Relaxed structures from a DFT study of these cases:
- the reaction Mo(CO)6 → Mo(CO)5* + CO on amorphous WO3 with 4.1 OH per nm² (a model of tungsten's native oxide)
- Mo(CO)6 adsorbed on amorphous WO3 with 4.1 OH per nm² (a model of tungsten's native oxide)

They can include metastable forms and reference structures, such as a clean host or a free molecule. Learned potentials proposed many of the starting structures, and made any amorphous part.

A slab (C6H6MoO81W24), relaxed in r2SCAN+rVV10 with the first 41 atoms held:
118
Lattice="13 0 0 -6.5 11.2583 0 0 0 32.5" pbc="T T F"
O 9.265 6.312 6
O 4.03 7.802 6.834
O 5.082 1.396 6.901
O 6.802 7.093 6.996
W 8.525 6.497 7.505
O 9.619 2.319 7.848
W 5.19 7.299 7.954
O -4.59 11.031 8.09
O 8.461 4.839 8.161
O -3.351 7.589 8.39
W 5.209 1.922 8.495
O -0.436 8.037 8.542
O 4.078 3.421 8.591
O 6.772 2.964 8.651
O 0 2.267 8.779
O 4.562 5.848 8.786
O 1.914 5.646 9.039
W 8.707 3.062 9.056
O 5.324 8.605 9.173
O 6.236 0.538 9.312
O -2.498 9.728 9.434
O 3.776 1.086 9.534
O 7.17 6.813 9.628
W -1.751 8.041 9.59
W 3.144 4.679 9.686
W -3.952 10.958 9.659
O -5.116 9.355 10.006
O -2.032 6.262 10.066
O 8.383 1.628 10.191
O 9.856 3.882 10.182
O 2.038 3.284 10.321
W 0.402 2.379 10.408
O 1.269 0.734 10.642
W 6.707 8.163 10.662
O -0.513 4.042 10.75
W 7.045 0.512 11.014
O 11.819 1.503 11.228
O 2.555 7.682 11.188
O 1.342 10.29 11.179
O 3.686 5.254 11.292
O -0.996 8.367 11.286
O 5.686 9.829 11.321
W -1.932 4.94 11.451
O 5.269 7.293 11.638
O 5.373 0.191 11.736
O -3.498 10.398 11.76
O 9.239 5.727 12.007
O 7.736 7.871 12.199
W 5.124 11.236 12.224
O -0.999 6.106 12.438
W 3.578 7.038 12.367
O 7.26 1.652 12.529
O 3.234 1.69 12.631
O 3.473 10.965 12.728
O 10.638 3.744 12.79
W 3.875 0.146 12.938
O 0.622 2.845 12.87
W -0.716 8.165 13.177
W 8.753 6.785 13.363
O -2.716 7.692 13.385
O 0.999 8.678 13.374
O 2.378 6.001 13.471
O 3.579 8.444 13.582
O -1.383 9.7 13.651
O 6.127 11.229 13.666
O 7.248 5.853 14.043
O 4.659 5.833 14.106
O 5.3 0.905 14.222
W 6.79 1.869 14.34
O 8.619 2.883 14.392
O 6.073 3.455 14.392
O 7.945 0.001 14.456
W 2.418 9.773 14.463
O -3.733 10.889 14.486
W 0.719 3.257 14.552
O 9.69 5.461 14.596
O 10.946 1.774 14.71
O 2.596 3.506 14.723
W 10.156 3.694 14.701
O -0.908 4.068 14.832
O -0.6 7.164 14.828
O 8.236 8.164 14.863
H -1.408 6.659 15.013
W 3.098 5.311 15.11
O 3.978 10.457 15.346
H 0.487 5.805 15.424
O 0.452 1.774 15.506
O 1.115 5.057 15.546
W 6.104 5.463 15.473
W -4.639 9.783 15.606
W 11.784 0.491 15.68
O 1.821 8.995 15.874
O 6.733 10.455 16.091
O 7.087 1.78 16.239
O 4.447 4.665 16.197
O 2.896 6.748 16.214
H 2.311 7.556 16.223
O 6.104 6.95 16.284
H 7.614 1.073 16.626
O 3.702 1.523 16.63
O 10.124 3.588 16.559
O 7.185 4.502 16.628
H 7.288 3.525 16.65
O -3.719 9.63 17.025
H 10.866 3.566 17.177
O 11.425 0.968 17.271
C 3.125 1.824 17.567
O -0.34 3.724 18.001
C 0.583 3.2 18.443
O -5.89 10.773 19.246
C 1.17 0.505 19.272
Mo 2.177 2.307 19.326
C 3.173 4.109 19.341
O 3.716 5.112 19.341
C 3.749 1.405 20.317
O 4.615 0.908 20.867
C 1.332 2.738 21.148
O 0.87 2.975 22.164

A slab (C6H6MoO81W24), relaxed in r2SCAN+rVV10 with the first 41 atoms held:
118
Lattice="13 0 0 -6.5 11.2583 0 0 0 32.5" pbc="T T F"
O 9.265 6.312 6
O 4.03 7.802 6.834
O 5.082 1.396 6.901
O 6.802 7.093 6.996
W 8.525 6.497 7.505
O 9.619 2.319 7.848
W 5.19 7.299 7.954
O -4.59 11.031 8.09
O 8.461 4.839 8.161
O -3.351 7.589 8.39
W 5.209 1.922 8.495
O -0.436 8.037 8.542
O 4.078 3.421 8.591
O 6.772 2.964 8.651
O 0 2.267 8.779
O 4.562 5.848 8.786
O 1.914 5.646 9.039
W 8.707 3.062 9.056
O 5.324 8.605 9.173
O 6.236 0.538 9.312
O -2.498 9.728 9.434
O 3.776 1.086 9.534
O 7.17 6.813 9.628
W -1.751 8.041 9.59
W 3.144 4.679 9.686
W -3.952 10.958 9.659
O -5.116 9.355 10.006
O -2.032 6.262 10.066
O 8.383 1.628 10.191
O 9.856 3.882 10.182
O 2.038 3.284 10.321
W 0.402 2.379 10.408
O 1.269 0.734 10.642
W 6.707 8.163 10.662
O -0.513 4.042 10.75
W 7.045 0.512 11.014
O 11.819 1.503 11.228
O 2.555 7.682 11.188
O 1.342 10.29 11.179
O 3.686 5.254 11.292
O -0.996 8.367 11.286
O 5.691 9.835 11.315
W -1.93 4.936 11.451
O 5.275 7.299 11.645
O 5.378 0.178 11.745
O -3.5 10.405 11.779
O 9.243 5.73 12.03
O 7.756 7.879 12.19
W 5.13 11.235 12.227
O -1.003 6.111 12.438
W 3.577 7.038 12.369
O 7.245 1.672 12.509
O 3.259 1.695 12.637
O 3.48 10.955 12.72
O 10.638 3.737 12.774
O 0.643 2.827 12.852
W 3.886 0.148 12.953
W -0.713 8.158 13.178
W 8.741 6.798 13.366
O -2.71 7.672 13.448
O 1 8.684 13.352
O 2.375 5.998 13.467
O 3.573 8.441 13.585
O -1.39 9.689 13.659
O 6.132 11.201 13.675
O 7.25 5.864 14.044
O 4.658 5.837 14.102
O 5.318 0.911 14.241
W 6.803 1.896 14.323
O 8.629 2.893 14.311
O 7.949 0.008 14.431
O 6.066 3.473 14.381
W 0.725 3.248 14.535
W 2.402 9.771 14.457
O -3.724 10.914 14.52
O 9.681 5.447 14.649
O 10.949 1.755 14.652
O 2.607 3.5 14.714
W 10.157 3.704 14.695
O -0.901 4.064 14.783
O -0.543 7.17 14.827
O 8.175 8.213 14.819
W 3.095 5.303 15.106
H -1.367 6.751 15.115
H 0.49 5.788 15.422
O 3.964 10.456 15.353
O 0.441 1.77 15.486
O 1.116 5.038 15.547
W 6.098 5.474 15.477
W -4.673 9.805 15.603
W 11.762 0.497 15.661
O 1.782 9 15.861
O 6.707 10.479 16.125
O 7.163 1.828 16.21
O 4.449 4.682 16.2
O 2.881 6.753 16.195
H 2.271 7.538 16.209
O 6.103 6.962 16.284
O 10.145 3.476 16.54
H 7.814 1.212 16.57
H 7.301 3.534 16.618
O 7.192 4.514 16.615
O 4.179 1.076 17.039
O -3.76 9.563 17.017
H 10.557 2.76 17.063
O 11.355 1.075 17.219
O -1.127 7.833 17.588
C 4.726 0.422 17.798
O 1.98 11.172 17.99
C -1.033 8.819 18.154
C 0.963 10.919 18.464
Mo -0.865 10.547 19.261
C -2.761 10.19 20.01
C 5.803 0.982 20.41
O -3.81 9.994 20.406
C -0.026 9.454 20.784
O 5.907 1.924 21.045
O 0.436 8.857 21.64

A slab (C6H6MoO81W24), relaxed in r2SCAN+rVV10 with the first 41 atoms held:
118
Lattice="13 0 0 -6.5 11.2583 0 0 0 32.5" pbc="T T F"
O 9.265 6.312 6
O 4.03 7.802 6.834
O 5.082 1.396 6.901
O 6.802 7.093 6.996
W 8.525 6.497 7.505
O 9.619 2.319 7.848
W 5.19 7.299 7.954
O -4.59 11.031 8.09
O 8.461 4.839 8.161
O -3.351 7.589 8.39
W 5.209 1.922 8.495
O -0.436 8.037 8.542
O 4.078 3.421 8.591
O 6.772 2.964 8.651
O 0 2.267 8.779
O 4.562 5.848 8.786
O 1.914 5.646 9.039
W 8.707 3.062 9.056
O 5.324 8.605 9.173
O 6.236 0.538 9.312
O -2.498 9.728 9.434
O 3.776 1.086 9.534
O 7.17 6.813 9.628
W -1.751 8.041 9.59
W 3.144 4.679 9.686
W -3.952 10.958 9.659
O -5.116 9.355 10.006
O -2.032 6.262 10.066
O 8.383 1.628 10.191
O 9.856 3.882 10.182
O 2.038 3.284 10.321
W 0.402 2.379 10.408
O 1.269 0.734 10.642
W 6.707 8.163 10.662
O -0.513 4.042 10.75
W 7.045 0.512 11.014
O 11.819 1.503 11.228
O 2.555 7.682 11.188
O 1.342 10.29 11.179
O 3.686 5.254 11.292
O -0.996 8.367 11.286
O 5.688 9.831 11.318
W -1.933 4.935 11.452
O 5.275 7.294 11.641
O 5.374 0.181 11.734
O -3.499 10.402 11.764
O 9.239 5.729 12.029
O 7.744 7.88 12.202
W 5.128 11.236 12.224
O -1.004 6.107 12.441
W 3.578 7.038 12.366
O 7.251 1.662 12.514
O 3.248 1.696 12.626
O 3.478 10.961 12.724
O 10.632 3.736 12.778
W 3.881 0.15 12.939
O 0.637 2.832 12.851
W -0.716 8.16 13.179
W 8.741 6.798 13.369
O -2.714 7.68 13.418
O 0.999 8.678 13.372
O 2.379 6.003 13.466
O 3.58 8.444 13.581
O -1.388 9.693 13.65
O 6.131 11.216 13.669
O 4.661 5.836 14.109
O 7.251 5.859 14.056
O 5.316 0.907 14.212
W 6.802 1.884 14.33
O 8.621 2.89 14.339
O 7.951 0.006 14.44
O 6.071 3.464 14.394
W 0.721 3.257 14.532
W 2.414 9.773 14.456
O -3.735 10.902 14.487
O 9.686 5.452 14.637
O 10.953 1.767 14.676
O 2.602 3.508 14.707
W 10.155 3.702 14.7
O -0.903 4.071 14.786
O -0.581 7.168 14.835
O 8.217 8.186 14.86
H -1.394 6.684 15.048
W 3.097 5.309 15.107
O 3.979 10.462 15.346
H 0.486 5.801 15.419
O 0.451 1.777 15.488
O 1.116 5.052 15.533
W 6.1 5.463 15.484
W -4.648 9.802 15.607
W 11.779 0.499 15.665
O 1.819 9.009 15.874
O 6.727 10.479 16.111
O 7.108 1.786 16.227
O 4.443 4.668 16.201
O 2.888 6.75 16.206
H 2.296 7.549 16.226
O 6.099 6.949 16.295
O 10.142 3.511 16.546
H 7.581 1.043 16.616
O 3.747 1.528 16.595
O 7.185 4.502 16.634
H 7.295 3.526 16.655
O -3.72 9.637 17.019
H 10.652 2.908 17.113
O 11.388 1.044 17.238
C 3.196 1.816 17.553
O -0.212 3.726 17.982
C 0.698 3.207 18.446
O -5.842 10.792 19.248
C 1.247 0.509 19.276
Mo 2.291 2.287 19.331
C 3.313 4.073 19.351
O 3.872 5.067 19.355
C 3.863 1.348 20.275
O 4.736 0.827 20.79
C 1.48 2.716 21.171
O 1.042 2.951 22.197

A slab (C6H6MoO81W24), relaxed in r2SCAN+rVV10 with the first 41 atoms held:
118
Lattice="13 0 0 -6.5 11.2583 0 0 0 32.5" pbc="T T F"
O 9.265 6.312 6
O 4.03 7.802 6.834
O 5.082 1.396 6.901
O 6.802 7.093 6.996
W 8.525 6.497 7.505
O 9.619 2.319 7.848
W 5.19 7.299 7.954
O -4.59 11.031 8.09
O 8.461 4.839 8.161
O -3.351 7.589 8.39
W 5.209 1.922 8.495
O -0.436 8.037 8.542
O 4.078 3.421 8.591
O 6.772 2.964 8.651
O 0 2.267 8.779
O 4.562 5.848 8.786
O 1.914 5.646 9.039
W 8.707 3.062 9.056
O 5.324 8.605 9.173
O 6.236 0.538 9.312
O -2.498 9.728 9.434
O 3.776 1.086 9.534
O 7.17 6.813 9.628
W -1.751 8.041 9.59
W 3.144 4.679 9.686
W -3.952 10.958 9.659
O -5.116 9.355 10.006
O -2.032 6.262 10.066
O 8.383 1.628 10.191
O 9.856 3.882 10.182
O 2.038 3.284 10.321
W 0.402 2.379 10.408
O 1.269 0.734 10.642
W 6.707 8.163 10.662
O -0.513 4.042 10.75
W 7.045 0.512 11.014
O 11.819 1.503 11.228
O 2.555 7.682 11.188
O 1.342 10.29 11.179
O 3.686 5.254 11.292
O -0.996 8.367 11.286
O 5.676 9.836 11.3
W -1.93 4.94 11.443
O 5.265 7.306 11.641
O 5.39 0.154 11.753
O -3.486 10.379 11.766
O 9.235 5.711 12.02
O 7.74 7.873 12.201
W 5.123 11.236 12.215
O -0.999 6.107 12.428
W 3.573 7.049 12.38
O 7.254 1.678 12.511
O 3.248 1.668 12.591
O 3.464 10.987 12.715
O 0.568 2.693 12.803
O 10.652 3.728 12.774
W 3.882 0.134 12.94
W -0.702 8.182 13.176
O -2.709 7.699 13.336
O 1.019 8.799 13.307
W 8.766 6.8 13.358
O 2.308 6.092 13.516
O 3.594 8.48 13.563
O -1.382 9.687 13.728
O 6.131 11.188 13.655
O 4.615 5.857 14.087
O 7.252 5.883 14.057
O 5.306 0.937 14.212
W 6.795 1.906 14.324
O 2.56 3.598 14.349
O 7.948 0.063 14.449
O 8.662 2.895 14.388
O 6.09 3.497 14.361
W 2.38 9.808 14.393
W 0.727 3.185 14.469
O -3.741 10.903 14.484
O 11.061 1.829 14.647
O 9.709 5.449 14.603
W 10.2 3.709 14.678
O -0.765 4.215 14.709
H -0.75 6.214 14.721
O -0.509 7.159 14.739
O 8.268 8.175 14.873
W 3.026 5.299 15.094
O 3.969 10.52 15.317
W 6.058 5.507 15.437
O 0.527 1.725 15.464
W 11.798 0.488 15.644
W -4.64 9.798 15.609
O 1.824 9.044 15.829
O 1.338 4.585 16.011
O 4.389 4.666 16.144
H 2.196 7.59 16.134
O 6.717 10.451 16.096
O 7.064 1.828 16.229
O 2.713 6.735 16.17
O 6.031 6.993 16.249
O 3.531 1.674 16.489
O 10.3 3.568 16.524
H 0.73 5.163 16.487
H 7.538 1.094 16.633
O 7.098 4.544 16.631
H 7.188 3.566 16.659
O -3.72 9.669 17.029
H 10.752 2.911 17.082
O 11.423 1.059 17.214
C 3.051 1.805 17.518
O -0.264 3.64 18.316
C 0.652 3.063 18.693
O -5.894 10.599 19.215
C 1.215 0.301 19.274
Mo 2.282 2.064 19.397
C 3.305 3.844 19.485
O 3.86 4.841 19.51
C 3.918 1.039 20.124
O 4.826 0.472 20.515
C 1.611 2.341 21.322
O 1.25 2.501 22.392

A slab (C6H6MoO81W24), relaxed in r2SCAN+rVV10 with the first 41 atoms held:
118
Lattice="13 0 0 -6.5 11.2583 0 0 0 32.5" pbc="T T F"
O 9.265 6.312 6
O 4.03 7.802 6.834
O 5.082 1.396 6.901
O 6.802 7.093 6.996
W 8.525 6.497 7.505
O 9.619 2.319 7.848
W 5.19 7.299 7.954
O -4.59 11.031 8.09
O 8.461 4.839 8.161
O -3.351 7.589 8.39
W 5.209 1.922 8.495
O -0.436 8.037 8.542
O 4.078 3.421 8.591
O 6.772 2.964 8.651
O 0 2.267 8.779
O 4.562 5.848 8.786
O 1.914 5.646 9.039
W 8.707 3.062 9.056
O 5.324 8.605 9.173
O 6.236 0.538 9.312
O -2.498 9.728 9.434
O 3.776 1.086 9.534
O 7.17 6.813 9.628
W -1.751 8.041 9.59
W 3.144 4.679 9.686
W -3.952 10.958 9.659
O -5.116 9.355 10.006
O -2.032 6.262 10.066
O 8.383 1.628 10.191
O 9.856 3.882 10.182
O 2.038 3.284 10.321
W 0.402 2.379 10.408
O 1.269 0.734 10.642
W 6.707 8.163 10.662
O -0.513 4.042 10.75
W 7.045 0.512 11.014
O 11.819 1.503 11.228
O 2.555 7.682 11.188
O 1.342 10.29 11.179
O 3.686 5.254 11.292
O -0.996 8.367 11.286
O 5.691 9.835 11.316
W -1.93 4.936 11.452
O 5.275 7.299 11.646
O 5.378 0.178 11.745
O -3.5 10.406 11.779
O 9.244 5.73 12.031
O 7.757 7.879 12.19
W 5.13 11.235 12.228
O -1.002 6.111 12.438
W 3.577 7.038 12.369
O 7.245 1.672 12.509
O 3.259 1.696 12.637
O 3.479 10.955 12.72
O 10.639 3.738 12.775
O 0.642 2.829 12.856
W 3.886 0.149 12.953
W -0.713 8.159 13.178
W 8.741 6.799 13.366
O -2.71 7.672 13.449
O 1 8.684 13.351
O 2.375 5.998 13.467
O 3.573 8.441 13.585
O -1.39 9.689 13.659
O 6.132 11.202 13.676
O 7.25 5.865 14.044
O 4.658 5.837 14.103
O 5.318 0.911 14.241
W 6.803 1.897 14.323
O 8.629 2.893 14.31
O 7.949 0.008 14.431
O 6.066 3.473 14.382
W 0.724 3.249 14.539
W 2.402 9.771 14.456
O -3.724 10.915 14.52
O 9.68 5.447 14.65
O 10.948 1.755 14.653
O 2.606 3.5 14.718
W 10.156 3.704 14.696
O -0.902 4.064 14.787
O -0.542 7.171 14.827
O 8.175 8.214 14.819
W 3.095 5.304 15.107
H -1.367 6.755 15.118
H 0.49 5.791 15.419
O 3.964 10.456 15.353
O 0.439 1.77 15.489
O 1.115 5.041 15.546
W 6.098 5.474 15.477
W -4.673 9.806 15.604
W 11.762 0.497 15.662
O 1.782 9 15.86
O 6.706 10.479 16.125
O 7.164 1.829 16.21
O 4.449 4.683 16.201
O 2.881 6.754 16.196
H 2.271 7.538 16.209
O 6.103 6.963 16.285
O 10.141 3.475 16.541
H 7.817 1.213 16.568
H 7.301 3.535 16.618
O 7.193 4.515 16.615
O 4.179 1.078 17.045
O -3.76 9.565 17.017
H 10.554 2.76 17.064
O 11.353 1.074 17.22
O -1.13 7.84 17.581
C 4.729 0.427 17.803
O 1.988 11.169 17.984
C -1.029 8.825 18.147
C 0.971 10.919 18.459
Mo -0.857 10.548 19.259
C -2.747 10.177 20.014
C 5.809 0.979 20.415
O -3.793 9.972 20.413
C -0.013 9.45 20.777
O 5.906 1.918 21.056
O 0.451 8.843 21.624

A slab (C6H6MoO81W24), relaxed in r2SCAN+rVV10 with the first 41 atoms held:
118
Lattice="13 0 0 -6.5 11.2583 0 0 0 32.5" pbc="T T F"
O 9.265 6.312 6
O 4.03 7.802 6.834
O 5.082 1.396 6.901
O 6.802 7.093 6.996
W 8.525 6.497 7.505
O 9.619 2.319 7.848
W 5.19 7.299 7.954
O -4.59 11.031 8.09
O 8.461 4.839 8.161
O -3.351 7.589 8.39
W 5.209 1.922 8.495
O -0.436 8.037 8.542
O 4.078 3.421 8.591
O 6.772 2.964 8.651
O 0 2.267 8.779
O 4.562 5.848 8.786
O 1.914 5.646 9.039
W 8.707 3.062 9.056
O 5.324 8.605 9.173
O 6.236 0.538 9.312
O -2.498 9.728 9.434
O 3.776 1.086 9.534
O 7.17 6.813 9.628
W -1.751 8.041 9.59
W 3.144 4.679 9.686
W -3.952 10.958 9.659
O -5.116 9.355 10.006
O -2.032 6.262 10.066
O 8.383 1.628 10.191
O 9.856 3.882 10.182
O 2.038 3.284 10.321
W 0.402 2.379 10.408
O 1.269 0.734 10.642
W 6.707 8.163 10.662
O -0.513 4.042 10.75
W 7.045 0.512 11.014
O 11.819 1.503 11.228
O 2.555 7.682 11.188
O 1.342 10.29 11.179
O 3.686 5.254 11.292
O -0.996 8.367 11.286
O 5.689 9.834 11.318
W -1.932 4.935 11.452
O 5.277 7.295 11.642
O 5.374 0.182 11.738
O -3.503 10.407 11.775
O 9.239 5.741 12.025
O 7.75 7.888 12.198
W 5.129 11.236 12.228
O -1.009 6.108 12.446
W 3.578 7.037 12.367
O 7.248 1.659 12.512
O 3.256 1.71 12.602
O 3.479 10.959 12.725
O 10.621 3.734 12.769
W 3.881 0.166 12.936
O 0.643 2.825 12.858
W -0.723 8.163 13.182
W 8.741 6.806 13.365
O -2.713 7.684 13.439
O 0.995 8.67 13.374
O 2.383 5.991 13.459
O 3.576 8.442 13.58
O -1.389 9.701 13.65
O 6.132 11.209 13.674
O 4.668 5.834 14.102
O 7.253 5.881 14.056
O 5.304 0.933 14.226
W 6.799 1.903 14.33
O 8.625 2.875 14.355
O 6.089 3.492 14.362
O 1.427 11.246 14.43
W 0.722 3.259 14.537
W 2.404 9.771 14.455
O -3.74 10.949 14.498
O 9.679 5.44 14.621
O 10.956 1.769 14.651
O 2.604 3.499 14.718
W 10.157 3.702 14.699
O -0.901 4.085 14.769
O 8.198 8.23 14.836
O -0.583 7.181 14.851
W 3.104 5.303 15.102
H -1.399 6.702 15.066
O 3.969 10.467 15.341
H 0.497 5.806 15.414
O 0.433 1.787 15.498
O 1.121 5.055 15.541
W 6.102 5.472 15.482
W -4.667 9.836 15.593
W 11.761 0.507 15.663
O 1.82 9.001 15.878
O 6.706 10.492 16.124
O 7.085 1.79 16.22
O 4.455 4.669 16.195
O 2.917 6.768 16.165
H 2.322 7.566 16.207
O 6.099 6.958 16.295
O 10.175 3.508 16.546
O 7.19 4.51 16.629
H 7.154 0.934 16.658
H 7.284 3.535 16.675
O -3.733 9.648 17.001
H 10.538 2.763 17.065
O -0.479 10.414 17.09
O 11.335 1.072 17.221
O -2.946 6.698 17.168
C -0.695 9.605 17.872
C -2.319 7.242 17.954
O 1.26 6.27 18.559
C 0.414 6.996 18.811
Mo -1.145 8.226 19.314
C -2.751 9.398 19.862
O -3.639 10.039 20.176
C 0.073 9.236 20.629
C -1.668 6.89 20.79
O 0.759 9.801 21.344
O -1.965 6.153 21.609

A slab (C5H6MoO80W24), relaxed in r2SCAN+rVV10 with the first 41 atoms held:
116
Lattice="13 0 0 -6.5 11.2583 0 0 0 32.5" pbc="T T F"
O 9.265 6.312 6
O 4.03 7.802 6.834
O 5.083 1.396 6.901
O 6.802 7.093 6.996
W 8.525 6.497 7.505
O 9.619 2.319 7.848
W 5.19 7.299 7.954
O -4.59 11.031 8.09
O 8.461 4.839 8.161
O -3.351 7.589 8.39
W 5.209 1.922 8.495
O -0.436 8.037 8.541
O 4.078 3.421 8.591
O 6.772 2.964 8.651
O 0 2.267 8.779
O 4.562 5.848 8.786
O 1.914 5.646 9.039
W 8.707 3.062 9.056
O 5.324 8.605 9.173
O 6.236 0.538 9.312
O -2.498 9.727 9.434
O 3.776 1.086 9.534
O 7.17 6.813 9.628
W -1.751 8.041 9.59
W 3.143 4.679 9.686
W -3.952 10.958 9.659
O -5.116 9.355 10.006
O -2.032 6.262 10.066
O 8.383 1.628 10.191
O 9.856 3.882 10.182
O 2.038 3.284 10.321
W 0.402 2.379 10.408
O 1.269 0.734 10.642
W 6.707 8.163 10.662
O -0.513 4.042 10.75
W 7.045 0.512 11.014
O 11.819 1.503 11.228
O 2.555 7.682 11.188
O 1.342 10.29 11.179
O 3.686 5.254 11.291
O -0.996 8.367 11.286
O 5.688 9.835 11.315
W -1.931 4.934 11.45
O 5.276 7.298 11.643
O 5.371 0.179 11.738
O -3.505 10.401 11.781
O 9.235 5.725 12.019
O 7.751 7.884 12.194
W 5.129 11.235 12.227
O -1.01 6.109 12.441
W 3.576 7.041 12.371
O 7.244 1.653 12.515
O 3.255 1.698 12.618
O 3.478 10.966 12.721
O 0.638 2.819 12.847
O 10.628 3.736 12.773
W 3.889 0.154 12.939
W -0.721 8.163 13.181
W 8.742 6.796 13.354
O -2.72 7.686 13.421
O 0.992 8.682 13.368
O 2.375 6.007 13.47
O 3.575 8.45 13.578
O -1.393 9.697 13.661
O 6.132 11.2 13.675
O 7.257 5.868 14.046
O 4.662 5.844 14.101
O 5.306 0.925 14.242
W 6.799 1.903 14.335
O 8.625 2.898 14.339
O 7.935 0.001 14.441
O 6.083 3.489 14.353
W 0.73 3.247 14.528
W 2.402 9.775 14.46
O -3.743 10.927 14.512
O 9.696 5.459 14.64
O 10.949 1.767 14.655
O 2.61 3.508 14.671
W 10.159 3.709 14.699
O -0.893 4.073 14.769
O -0.586 7.167 14.831
O 8.185 8.215 14.828
H -1.387 6.654 15.02
W 3.101 5.301 15.105
O 3.972 10.465 15.346
O 0.444 1.768 15.479
W 6.101 5.476 15.475
H 0.499 5.77 15.465
O 1.128 5.022 15.565
W -4.672 9.811 15.588
W 11.762 0.507 15.656
O 1.808 8.999 15.87
O 6.72 10.476 16.119
O 7.101 1.83 16.217
O 4.457 4.672 16.188
O 2.89 6.75 16.191
H 2.293 7.545 16.227
O 6.104 6.966 16.28
O 10.17 3.503 16.542
O 7.19 4.516 16.618
H 7.239 1.011 16.714
H 7.282 3.538 16.664
O -3.728 9.614 17.019
H 10.548 2.783 17.082
O 11.362 1.068 17.221
O 2.935 2.345 17.445
O 0.023 10.8 17.754
C 3.144 1.299 17.867
C -1.081 10.763 18.084
Mo -2.981 10.768 18.776
C -4.889 10.841 19.571
C -2.591 9.045 19.838
O -5.921 10.928 20.049
C 4.16 0.545 20.319
O -2.343 8.134 20.478
O 4.54 1.157 21.216
